Relaxed structures from a DFT study of interstitial Ta at the Lomer edge dislocation in Si (Fd-3m)

They can include metastable forms and reference structures, such as a clean host or a free molecule. Learned potentials proposed many of the starting structures, and made any amorphous part.

The defect in the dipole's cell (Si560Ta, charge +2, net moment 1.4 μB), relaxed in r2SCAN:
561
Lattice="19.118 -19.3038 -1.9265 19.1181 19.3038 1.9234 0 0 15.3992" pbc="T T T"
Si 19.199 -17.25 0
Si 21.214 -15.868 -0.001
Si 17.393 -15.838 0
Si 15.894 -11.68 -0.002
Si 19.627 -11.74 -0.002
Si 23.462 -11.743 0
Si 12.126 -11.556 -0.002
Si 25.444 -10.386 0
Si 10.196 -10.29 -0.001
Si 14.051 -10.293 -0.001
Si 17.783 -10.319 -0.002
Si 21.551 -10.347 -0.001
Si 8.271 -6.471 0
Si 12.113 -6.471 -0.001
Si 15.824 -6.309 -0.001
Si 19.528 -6.194 -0.002
Si 23.394 -6.168 -0.012
Si 27.376 -6.152 0.037
Si 31.295 -6.058 -0.005
Si 10.193 -5.237 0.001
Si 6.489 -5.021 0.001
Si 13.898 -5.021 0
Si 17.578 -4.811 -0.001
Si 21.394 -4.804 0.002
Si 25.251 -4.696 0.006
Si 33.346 -4.746 0.004
Si 29.376 -4.561 0.02
Si 9 -1.244 0
Si 11.381 -1.244 0.001
Si 5.41 -0.766 0.001
Si 14.969 -0.763 -0.001
Si 1.542 -0.71 0.001
Si 18.84 -0.706 0.001
Si 35.908 -0.667 0
Si 22.698 -0.636 0.022
Si 26.64 -0.551 0.006
Si 31.975 -0.528 0.017
Si 18.849 -18.593 1.924
Si 17.581 -14.484 1.924
Si 21.392 -14.499 1.925
Si 19.532 -13.106 1.924
Si 23.393 -13.141 1.926
Si 15.826 -12.993 1.923
Si 10.193 -9.011 1.924
Si 14.049 -9.01 1.924
Si 17.782 -8.983 1.923
Si 21.549 -8.953 1.921
Si 25.43 -8.948 1.921
Si 29.33 -8.941 1.922
Si 8.262 -7.745 1.925
Si 12.127 -7.745 1.925
Si 15.894 -7.621 1.924
Si 19.626 -7.56 1.924
Si 23.467 -7.563 1.922
Si 10.191 -3.992 1.925
Si 6.582 -3.721 1.926
Si 13.8 -3.721 1.924
Si 17.383 -3.456 1.923
Si 21.213 -3.431 1.925
Si 25.16 -3.308 1.929
Si 33.469 -3.343 1.925
Si 29.319 -3.083 1.924
Si 8.503 -2.477 1.925
Si 11.88 -2.476 1.925
Si 4.985 -2.097 1.926
Si 15.398 -2.094 1.924
Si 19.196 -2.048 1.924
Si 23.046 -2.005 1.932
Si 35.573 -2.02 1.924
Si 27.063 -1.885 1.928
Si 31.581 -1.888 1.931
Si 7.938 1.893 1.925
Si 12.445 1.894 1.925
Si 3.937 2.02 1.926
Si 16.445 2.022 1.925
Si 20.297 2.066 1.93
Si 24.099 2.107 1.928
Si 34.525 2.106 1.926
Si 27.62 2.474 1.919
Si 30.999 2.478 1.921
Si 10.191 3.107 1.925
Si 6.043 3.341 1.925
Si 14.341 3.341 1.926
Si 18.284 3.443 1.927
Si 22.115 3.467 1.927
Si 25.704 3.726 1.923
Si 32.922 3.723 1.921
Si 29.309 3.991 1.919
Si 8.259 7.474 1.924
Si 12.141 7.468 1.929
Si 16.04 7.567 1.925
Si 19.879 7.563 1.925
Si 23.611 7.625 1.923
Si 27.38 7.749 1.922
Si 10.205 8.905 1.929
Si 14.061 8.928 1.927
Si 17.956 8.956 1.925
Si 21.723 8.986 1.924
Si 25.457 9.013 1.924
Si 23.68 12.994 1.924
Si 16.118 13.13 1.926
Si 19.978 13.108 1.925
Si 18.115 14.497 1.926
Si 21.928 14.489 1.925
Si 27.372 -7.519 1.987
Si 19.199 -17.25 3.849
Si 21.214 -15.869 3.849
Si 17.392 -15.839 3.849
Si 15.894 -11.681 3.848
Si 19.629 -11.737 3.848
Si 23.465 -11.735 3.848
Si 12.125 -11.558 3.849
Si 10.196 -10.29 3.849
Si 14.05 -10.294 3.849
Si 17.783 -10.319 3.848
Si 21.552 -10.342 3.847
Si 12.112 -6.472 3.849
Si 15.823 -6.308 3.848
Si 19.527 -6.192 3.848
Si 23.393 -6.161 3.847
Si 31.279 -6.032 3.847
Si 13.897 -5.021 3.849
Si 17.577 -4.812 3.848
Si 21.392 -4.802 3.849
Si 25.278 -4.727 3.845
Si 33.341 -4.74 3.849
Si 29.322 -4.561 3.845
Si 14.971 -0.763 3.849
Si 18.843 -0.705 3.849
Si 35.906 -0.666 3.848
Si 12.838 0.545 3.85
Si 16.782 0.669 3.85
Si 24.529 0.773 3.85
Si 34.102 0.771 3.849
Si 28.124 1.249 3.847
Si 30.505 1.247 3.848
Si 25.608 5.026 3.848
Si 33.016 5.024 3.846
Si 29.311 5.237 3.845
Si 23.682 6.313 3.849
Si 27.394 6.476 3.847
Si 31.233 6.473 3.846
Si 21.723 10.321 3.849
Si 25.455 10.295 3.848
Si 23.612 11.683 3.849
Si 22.118 15.844 3.85
Si 20.309 17.252 3.849
Si 25.447 -10.374 3.854
Si 8.271 -6.471 3.85
Si 27.348 -6.006 3.862
Si 10.193 -5.237 3.85
Si 6.488 -5.021 3.851
Si 9 -1.244 3.85
Si 11.381 -1.244 3.85
Si 5.41 -0.766 3.851
Si 1.541 -0.71 3.851
Si 22.713 -0.652 3.852
Si 26.662 -0.535 3.85
Si 31.97 -0.535 3.852
Si 7.543 0.545 3.85
Si 3.603 0.668 3.851
Si 20.652 0.72 3.851
Si 10.194 4.568 3.851
Si 6.168 4.738 3.85
Si 14.22 4.736 3.853
Si 18.107 4.812 3.851
Si 21.925 4.821 3.851
Si 8.231 6.03 3.851
Si 12.158 6.026 3.854
Si 16.107 6.168 3.851
Si 19.974 6.198 3.851
Si 17.958 10.346 3.85
Si 14.065 10.363 3.851
Si 16.041 11.731 3.852
Si 19.879 11.742 3.85
Si 12.141 11.814 3.855
Si 18.294 15.867 3.85
Si 18.849 -18.593 5.774
Si 17.582 -14.483 5.772
Si 21.393 -14.497 5.773
Si 19.533 -13.104 5.773
Si 23.394 -13.138 5.773
Si 15.826 -12.993 5.774
Si 10.193 -9.011 5.774
Si 14.049 -9.01 5.773
Si 17.782 -8.983 5.773
Si 21.55 -8.952 5.772
Si 25.446 -8.929 5.773
Si 29.315 -8.923 5.772
Si 8.262 -7.745 5.775
Si 12.127 -7.745 5.774
Si 15.894 -7.621 5.773
Si 19.626 -7.559 5.772
Si 23.468 -7.565 5.772
Si 27.376 -7.48 5.773
Si 10.191 -3.992 5.775
Si 6.582 -3.721 5.775
Si 13.8 -3.721 5.774
Si 17.382 -3.456 5.772
Si 21.211 -3.43 5.772
Si 25.156 -3.326 5.771
Si 33.466 -3.341 5.773
Si 29.319 -3.095 5.771
Si 8.503 -2.477 5.775
Si 11.879 -2.476 5.775
Si 4.985 -2.098 5.776
Si 15.398 -2.095 5.774
Si 19.196 -2.048 5.773
Si 23.049 -2.008 5.772
Si 35.571 -2.019 5.772
Si 27.057 -1.888 5.772
Si 31.575 -1.888 5.772
Si 7.938 1.893 5.775
Si 12.445 1.894 5.775
Si 3.938 2.02 5.776
Si 16.447 2.021 5.775
Si 20.301 2.062 5.773
Si 24.103 2.104 5.773
Si 34.525 2.104 5.772
Si 27.624 2.482 5.771
Si 31.002 2.481 5.772
Si 10.191 3.107 5.775
Si 6.043 3.341 5.775
Si 14.342 3.34 5.776
Si 18.287 3.441 5.774
Si 22.118 3.464 5.774
Si 25.704 3.727 5.773
Si 32.924 3.724 5.772
Si 29.314 3.996 5.772
Si 8.257 7.48 5.774
Si 12.134 7.48 5.775
Si 16.037 7.57 5.776
Si 19.877 7.565 5.775
Si 23.612 7.625 5.773
Si 27.38 7.749 5.772
Si 10.194 8.921 5.78
Si 14.058 8.932 5.777
Si 17.955 8.957 5.775
Si 21.723 8.986 5.774
Si 25.457 9.012 5.774
Si 23.68 12.995 5.774
Si 16.114 13.135 5.775
Si 19.977 13.109 5.775
Si 18.113 14.498 5.775
Si 21.927 14.489 5.775
Si 19.198 -17.25 7.698
Si 21.214 -15.868 7.697
Si 17.393 -15.838 7.697
Si 15.894 -11.68 7.698
Si 19.628 -11.738 7.698
Si 23.465 -11.735 7.697
Si 12.126 -11.556 7.699
Si 25.448 -10.374 7.692
Si 10.196 -10.29 7.7
Si 14.051 -10.293 7.699
Si 17.783 -10.318 7.698
Si 21.551 -10.343 7.697
Si 8.271 -6.471 7.7
Si 12.112 -6.472 7.699
Si 15.823 -6.309 7.698
Si 19.527 -6.192 7.697
Si 23.393 -6.161 7.697
Si 27.349 -6.007 7.684
Si 31.279 -6.032 7.698
Si 10.193 -5.237 7.7
Si 6.488 -5.021 7.7
Si 13.897 -5.021 7.699
Si 17.577 -4.812 7.697
Si 21.392 -4.802 7.696
Si 25.279 -4.727 7.697
Si 33.341 -4.74 7.696
Si 29.322 -4.561 7.698
Si 9 -1.244 7.7
Si 11.381 -1.245 7.7
Si 5.41 -0.766 7.7
Si 14.971 -0.763 7.698
Si 1.541 -0.71 7.7
Si 18.844 -0.706 7.697
Si 22.712 -0.652 7.692
Si 35.906 -0.666 7.696
Si 26.663 -0.536 7.695
Si 31.97 -0.535 7.693
Si 7.543 0.544 7.7
Si 12.838 0.545 7.699
Si 3.603 0.667 7.7
Si 16.783 0.668 7.699
Si 20.652 0.721 7.696
Si 24.529 0.772 7.697
Si 34.102 0.771 7.695
Si 28.124 1.249 7.695
Si 30.505 1.247 7.697
Si 10.193 4.569 7.699
Si 6.168 4.739 7.699
Si 14.217 4.739 7.699
Si 18.108 4.81 7.698
Si 21.924 4.821 7.697
Si 25.608 5.026 7.697
Si 33.016 5.024 7.698
Si 29.311 5.237 7.699
Si 8.231 6.032 7.699
Si 12.154 6.032 7.699
Si 16.108 6.167 7.699
Si 19.974 6.198 7.699
Si 23.682 6.313 7.698
Si 27.394 6.476 7.698
Si 31.233 6.472 7.698
Si 17.956 10.347 7.699
Si 21.723 10.321 7.699
Si 25.455 10.296 7.698
Si 14.059 10.37 7.699
Si 16.039 11.734 7.699
Si 19.878 11.742 7.699
Si 23.611 11.683 7.699
Si 12.133 11.823 7.699
Si 22.118 15.844 7.699
Si 18.293 15.868 7.699
Si 20.308 17.251 7.699
Si 18.851 -18.593 9.623
Si 17.58 -14.484 9.623
Si 21.392 -14.499 9.622
Si 19.532 -13.106 9.622
Si 23.393 -13.141 9.62
Si 15.826 -12.992 9.623
Si 10.193 -9.01 9.624
Si 14.049 -9.009 9.623
Si 17.782 -8.983 9.623
Si 21.549 -8.953 9.623
Si 25.43 -8.948 9.624
Si 29.33 -8.94 9.624
Si 8.262 -7.745 9.625
Si 12.127 -7.745 9.624
Si 15.895 -7.62 9.623
Si 19.626 -7.559 9.621
Si 23.466 -7.564 9.621
Si 27.372 -7.518 9.561
Si 10.191 -3.992 9.625
Si 6.582 -3.721 9.625
Si 13.8 -3.721 9.623
Si 17.383 -3.456 9.621
Si 21.213 -3.431 9.62
Si 25.16 -3.308 9.612
Si 33.468 -3.343 9.62
Si 29.32 -3.083 9.618
Si 8.503 -2.477 9.624
Si 11.88 -2.476 9.625
Si 4.985 -2.097 9.625
Si 15.398 -2.094 9.623
Si 19.196 -2.049 9.623
Si 23.047 -2.005 9.612
Si 35.572 -2.02 9.621
Si 27.064 -1.886 9.617
Si 31.58 -1.888 9.613
Si 7.938 1.893 9.624
Si 12.445 1.894 9.624
Si 3.937 2.02 9.624
Si 16.446 2.021 9.622
Si 20.298 2.065 9.617
Si 24.1 2.106 9.618
Si 34.525 2.106 9.618
Si 27.62 2.474 9.624
Si 30.999 2.478 9.624
Si 10.191 3.108 9.624
Si 6.043 3.341 9.624
Si 14.342 3.34 9.623
Si 18.285 3.442 9.622
Si 22.116 3.466 9.621
Si 25.704 3.726 9.622
Si 32.922 3.723 9.623
Si 29.31 3.991 9.625
Si 8.257 7.479 9.624
Si 12.134 7.48 9.623
Si 16.039 7.569 9.622
Si 19.878 7.563 9.623
Si 23.611 7.625 9.623
Si 27.38 7.749 9.623
Si 10.194 8.921 9.619
Si 14.059 8.931 9.621
Si 17.955 8.956 9.623
Si 21.723 8.986 9.624
Si 25.457 9.012 9.624
Si 23.68 12.995 9.624
Si 16.114 13.135 9.624
Si 19.977 13.109 9.624
Si 18.113 14.498 9.624
Si 21.927 14.489 9.624
Si 19.198 -17.25 11.548
Si 21.214 -15.868 11.547
Si 17.392 -15.839 11.548
Si 15.894 -11.68 11.548
Si 19.627 -11.74 11.548
Si 23.462 -11.743 11.545
Si 12.126 -11.556 11.548
Si 25.444 -10.386 11.546
Si 10.196 -10.29 11.549
Si 14.052 -10.292 11.548
Si 17.783 -10.318 11.548
Si 21.551 -10.347 11.546
Si 8.271 -6.471 11.55
Si 12.113 -6.471 11.549
Si 15.824 -6.309 11.548
Si 19.527 -6.193 11.546
Si 27.381 -6.148 11.508
Si 31.299 -6.061 11.548
Si 10.193 -5.237 11.55
Si 13.898 -5.02 11.548
Si 17.577 -4.811 11.547
Si 21.393 -4.805 11.543
Si 25.24 -4.693 11.536
Si 33.348 -4.746 11.541
Si 29.387 -4.56 11.52
Si 9 -1.244 11.549
Si 11.381 -1.244 11.55
Si 5.411 -0.766 11.55
Si 14.97 -0.763 11.547
Si 1.542 -0.71 11.549
Si 18.84 -0.706 11.545
Si 35.907 -0.668 11.545
Si 22.701 -0.639 11.524
Si 26.642 -0.551 11.54
Si 31.974 -0.528 11.528
Si 7.543 0.545 11.549
Si 12.838 0.545 11.549
Si 3.603 0.668 11.55
Si 16.779 0.671 11.548
Si 20.642 0.728 11.542
Si 24.522 0.778 11.544
Si 34.109 0.775 11.544
Si 28.112 1.236 11.55
Si 30.498 1.244 11.549
Si 10.194 4.568 11.548
Si 6.168 4.737 11.548
Si 14.22 4.736 11.547
Si 18.108 4.81 11.548
Si 21.925 4.819 11.547
Si 25.608 5.025 11.547
Si 33.016 5.024 11.547
Si 29.312 5.239 11.548
Si 8.231 6.03 11.548
Si 12.158 6.027 11.545
Si 16.108 6.167 11.548
Si 19.975 6.197 11.549
Si 23.682 6.313 11.548
Si 27.393 6.475 11.548
Si 31.234 6.473 11.547
Si 17.959 10.345 11.548
Si 21.723 10.32 11.548
Si 25.455 10.296 11.548
Si 14.065 10.362 11.546
Si 16.041 11.731 11.547
Si 19.879 11.742 11.548
Si 23.612 11.683 11.549
Si 12.142 11.813 11.541
Si 22.119 15.844 11.549
Si 18.294 15.867 11.548
Si 20.309 17.251 11.548
Si 23.391 -6.17 11.556
Si 6.489 -5.021 11.55
Si 18.851 -18.592 13.474
Si 17.58 -14.484 13.473
Si 21.392 -14.499 13.473
Si 19.532 -13.106 13.473
Si 23.393 -13.142 13.472
Si 15.826 -12.993 13.473
Si 10.193 -9.01 13.474
Si 14.05 -9.009 13.473
Si 17.783 -8.983 13.473
Si 21.549 -8.958 13.472
Si 25.429 -8.962 13.473
Si 8.262 -7.745 13.475
Si 12.128 -7.745 13.474
Si 15.896 -7.62 13.473
Si 19.628 -7.56 13.472
Si 23.47 -7.576 13.472
Si 27.4 -7.607 13.475
Ta 27.301 -4.644 13.469
Si 10.191 -3.992 13.475
Si 6.582 -3.722 13.475
Si 13.8 -3.721 13.474
Si 17.379 -3.458 13.472
Si 21.196 -3.445 13.472
Si 33.489 -3.362 13.472
Si 25.042 -3.291 13.467
Si 29.415 -3.101 13.464
Si 8.503 -2.477 13.474
Si 11.88 -2.476 13.475
Si 4.986 -2.097 13.475
Si 15.396 -2.093 13.473
Si 19.189 -2.044 13.473
Si 22.977 -1.956 13.475
Si 35.582 -2.018 13.472
Si 27.056 -1.88 13.474
Si 31.647 -1.861 13.473
Si 7.938 1.893 13.474
Si 12.446 1.894 13.474
Si 3.937 2.02 13.475
Si 16.446 2.021 13.473
Si 20.301 2.063 13.472
Si 24.101 2.105 13.472
Si 34.523 2.105 13.471
Si 27.621 2.476 13.471
Si 30.999 2.476 13.472
Si 10.191 3.107 13.473
Si 6.042 3.341 13.474
Si 14.341 3.341 13.474
Si 18.286 3.442 13.474
Si 22.117 3.466 13.474
Si 25.703 3.726 13.472
Si 32.921 3.723 13.472
Si 29.311 3.992 13.472
Si 8.259 7.474 13.474
Si 12.141 7.469 13.47
Si 16.04 7.567 13.473
Si 19.879 7.563 13.474
Si 23.611 7.624 13.473
Si 27.379 7.75 13.472
Si 10.205 8.906 13.469
Si 14.061 8.927 13.471
Si 17.956 8.956 13.473
Si 21.723 8.985 13.474
Si 25.457 9.013 13.473
Si 23.68 12.994 13.474
Si 16.12 13.13 13.472
Si 19.979 13.108 13.474
Si 18.116 14.497 13.473
Si 21.928 14.489 13.474
Si 7.543 0.545 15.4
Si 12.838 0.546 15.399
Si 3.603 0.668 15.4
Si 16.779 0.671 15.399
Si 20.64 0.73 15.404
Si 24.521 0.779 15.402
Si 34.109 0.776 15.4
Si 28.112 1.236 15.392
Si 30.497 1.243 15.396
Si 10.194 4.566 15.399
Si 6.168 4.737 15.399
Si 14.219 4.737 15.399
Si 18.109 4.81 15.399
Si 21.925 4.819 15.399
Si 25.608 5.025 15.397
Si 33.016 5.024 15.396
Si 29.312 5.238 15.395
Si 8.232 6.027 15.399
Si 12.157 6.027 15.399
Si 16.108 6.167 15.399
Si 19.975 6.197 15.399
Si 23.682 6.313 15.398
Si 27.393 6.475 15.397
Si 31.234 6.473 15.396
Si 10.239 10.338 15.399
Si 17.96 10.345 15.399
Si 21.724 10.32 15.399
Si 25.455 10.296 15.398
Si 14.071 10.357 15.399
Si 16.043 11.731 15.399
Si 19.88 11.742 15.399
Si 23.612 11.683 15.399
Si 12.148 11.803 15.398
Si 22.12 15.843 15.399
Si 18.299 15.864 15.399
Si 20.311 17.252 15.399
